Cs3KNa2As2 (C2/m)

This crystal was built from Cs3Na3As2 (R-3m; itself a constructed crystal) by replacing 33.3% of the Na by K in an ordered pattern.

Structure relaxed by r2SCAN in the program VASP. Also run on that structure: the hybrid HSE06 (VASP) and r2SCAN-L (VASP). Relaxed separately: PBEsol (VASP).

Computing times, on virtual CPUs of a shared AMD EPYC server
Method | k-points | One run
r2SCAN (VASP) | 7×7×7 | not given
r2SCAN (GPAW) | 7×7×7 | 31 min on 8 CPUs
PBEsol (VASP) | 7×7×7 | not given
SCAN (VASP) | 7×7×7 | not given
r2SCAN-L (VASP) | 7×7×7 | not given
r2SCAN0 (VASP) | 4×4×4 | not given
HSE06 (VASP) | 4×4×4 | not given
One run is the wall time to compute the 8-atom cell from scratch, at fixed geometry with those k-points, plus any analysis of its bands, orbitals and charges, which differs between methods.

A machine-learned potential finds that this structure, once disturbed, distorts and gains at least 33 meV per atom. r2SCAN-L is an orbital-free form of r2SCAN, which takes the density's Laplacian in place of the kinetic energy density. r2SCAN-L typically makes a semiconductor's gap 0.8 eV too narrow.

Property | Method and value
Band gap (eV) | r2SCAN gives 0.38, HSE06 gives 0.55, PBEsol gives 0.05, r2SCAN-L gives 0.26
Formation energy (eV/atom) | r2SCAN gives −0.410, PBEsol gives −0.276
Volume per atom (Å³) | r2SCAN gives 43.25, PBEsol gives 41.68
Harmonic-mean electron mass (m_e) | r2SCAN gives 0.156

In r2SCAN the gap is indirect; the valence edge is mainly As p; the conduction edge is mainly As p, Cs s and As s. r2SCAN0 typically makes a semiconductor's gap 0.7 eV too wide. The hybrid r2SCAN0 in the program VASP disagrees on the band gap, giving 1.29 eV. The machine-learned potential SevenNet-l3i5 has no result, as it relaxes the crystal to another structure.

The crystal is monoclinic (C2/m). Its primitive cell in POSCAR format:
Cs3KNa2As2
1.0
-6.5978 0 0
3.2989 -6.037 -0.1671
3.2989 2.244 8.7489
K Na As Cs
1 2 2 3
Direct
0.5 0.5 0.5
0 0 0.5
0.5 0 0.5
0.4759 0.1951 0.7567
0.5241 0.8049 0.2433
0 0 0
0.7915 0.4153 0.1677
0.2085 0.5847 0.8323